Relaxed structures: In(101) on TaN-ended TaN(11−21) (ε-TaN structure)

The metal film is strained to fit the substrate, and the learned potential PET-MAD placed it. DFT then relaxed the substrate's upper half and the film's two nearest planes, with the rest of the film rigid.

The strained film alone (44 In atoms), relaxed in r2SCAN+rVV10:
44
Lattice="5.9465 0 0 -2.5367 17.6581 0 0 0 30.5647" pbc="T T F"
In 5.179 0.088 17.009
In 2.25 1.649 17.031
In 5.265 3.322 16.973
In 2.319 4.9 16.989
In -0.586 6.54 17.001
In 2.445 8.143 16.992
In -0.412 9.706 16.98
In 2.586 11.358 17.02
In -0.368 12.862 16.951
In 2.597 14.574 17.019
In -0.308 16.053 17.002
In 1.127 0.021 19.632
In 4.164 1.698 19.635
In 1.225 3.247 19.627
In 4.244 4.895 19.617
In 1.301 6.464 19.637
In 4.31 8.09 19.628
In 1.373 9.685 19.633
In -1.54 11.269 19.625
In -1.485 14.456 19.615
In 1.515 16.139 19.64
In 1.461 12.901 19.655
In 0.02 1.576 22.161
In 3.033 3.181 22.161
In 0.1 4.787 22.161
In 3.113 6.392 22.161
In 0.179 7.997 22.161
In 3.192 9.602 22.161
In 0.259 11.208 22.161
In 3.271 12.813 22.161
In 0.338 14.418 22.161
In 3.351 16.023 22.161
In 0.417 17.629 22.161
In 1.81 1.576 24.861
In 4.823 3.181 24.861
In 1.889 4.787 24.861
In 4.902 6.392 24.861
In 1.969 7.997 24.861
In -0.965 9.602 24.861
In 2.048 11.208 24.861
In -0.885 12.813 24.861
In 2.127 14.418 24.861
In -0.806 16.023 24.861
In 2.207 17.629 24.861

The substrate's slab alone (45 N and 45 Ta atoms), relaxed in r2SCAN+rVV10:
90
Lattice="5.9465 0 0 -2.5367 17.6581 0 0 0 30.5647" pbc="T T F"
N 4.218 2.735 5.5
N 3.372 8.621 5.5
N 2.526 14.507 5.5
N 1.261 1.68 6.33
Ta 4.178 4.463 6.257
N 0.416 7.566 6.33
Ta 3.333 10.348 6.257
N -0.43 13.452 6.33
Ta 2.487 16.235 6.257
N 3.668 0.062 6.574
N 2.823 5.948 6.574
N 1.977 11.834 6.574
Ta 5.208 1.657 6.729
Ta 4.363 7.543 6.729
Ta 3.517 13.429 6.729
Ta 0.792 5.702 6.825
Ta -0.053 11.588 6.825
Ta -0.899 17.474 6.825
Ta 2.24 2.652 7.735
Ta 1.394 8.538 7.735
Ta 0.549 14.424 7.735
N 5.058 5.81 8.11
N 4.213 11.696 8.11
N 3.367 17.582 8.11
N 4.017 1.968 8.535
N 1.384 4.321 8.486
N 3.172 7.854 8.535
N 0.539 10.207 8.486
N 2.326 13.741 8.535
N -0.307 16.093 8.486
Ta 5.268 3.783 8.735
Ta 3.004 5.747 8.731
Ta 4.422 9.669 8.735
Ta 2.158 11.633 8.731
Ta 3.577 15.555 8.735
Ta 1.313 17.519 8.731
Ta 0.846 0.976 9.685
Ta 0 6.862 9.685
Ta -0.846 12.748 9.685
N 3.636 4.202 10.105
N 2.791 10.088 10.105
N 1.945 15.975 10.105
N 2.614 0.349 10.457
N -0.016 2.622 10.471
N 1.768 6.235 10.457
N -0.862 8.508 10.471
N 0.923 12.121 10.457
N -1.707 14.394 10.471
Ta 3.816 2.13 10.664
Ta 1.577 4.08 10.658
Ta 2.971 8.016 10.664
Ta 0.731 9.966 10.658
Ta 2.125 13.902 10.663
Ta -0.114 15.852 10.658
Ta 4.527 5.214 11.635
Ta 3.681 11.1 11.635
Ta 2.835 16.986 11.635
N 2.259 2.595 12.107
N 1.413 8.481 12.107
N 0.568 14.367 12.107
N 4.49 1.013 12.363
N 0.374 4.582 12.363
N 3.645 6.899 12.363
N -0.472 10.467 12.363
N 2.799 12.785 12.363
N -1.317 16.354 12.363
Ta 2.395 0.5 12.614
Ta 0.16 2.434 12.615
Ta 1.55 6.386 12.614
Ta -0.686 8.32 12.615
Ta 0.704 12.272 12.614
Ta -1.531 14.206 12.615
Ta 3.183 3.661 13.611
Ta 2.337 9.546 13.611
Ta 1.492 15.433 13.611
N 0.767 0.879 13.938
N -0.079 6.765 13.938
N -0.924 12.651 13.938
Ta 4.692 0.769 14.376
N 4.937 2.942 14.39
Ta 0.1 4.752 14.376
N 2.215 5.296 14.385
Ta 3.847 6.655 14.376
N 4.091 8.828 14.39
Ta -0.745 10.638 14.376
N 1.37 11.182 14.385
Ta 3.001 12.541 14.376
N 3.246 14.714 14.39
Ta -1.591 16.524 14.376
N 0.524 17.068 14.385

The strained film alone (44 In atoms), relaxed in r2SCAN+rVV10:
44
Lattice="5.9465 0 0 -2.5367 17.6581 0 0 0 30.5647" pbc="T T F"
In 2.644 1.514 16.826
In -0.29 3.119 16.826
In 2.723 4.724 16.826
In -0.21 6.33 16.826
In 2.803 7.935 16.826
In -0.131 9.54 16.826
In 2.882 11.146 16.826
In -0.052 12.751 16.826
In 2.961 14.356 16.826
In 0.028 15.961 16.826
In 3.041 17.567 16.826
In 4.467 1.545 19.483
In 1.533 3.15 19.483
In 4.546 4.756 19.483
In 1.613 6.361 19.483
In 4.625 7.966 19.483
In 1.692 9.572 19.483
In -1.242 11.177 19.483
In 1.771 12.782 19.483
In -1.162 14.387 19.483
In 1.851 15.993 19.483
In -1.083 17.598 19.483
In 0.303 1.496 22.022
In 3.316 3.102 22.022
In 0.382 4.707 22.022
In 3.395 6.312 22.022
In 0.461 7.918 22.022
In 3.474 9.523 22.022
In 0.541 11.128 22.022
In 3.554 12.733 22.022
In 0.62 14.339 22.022
In 3.633 15.944 22.022
In 0.699 17.549 22.022
In 2.092 1.496 24.722
In 5.105 3.102 24.722
In 2.172 4.707 24.722
In -0.762 6.312 24.722
In 2.251 7.918 24.722
In -0.683 9.523 24.722
In 2.33 11.128 24.722
In -0.603 12.733 24.722
In 2.41 14.339 24.722
In -0.524 15.944 24.722
In 2.489 17.549 24.722
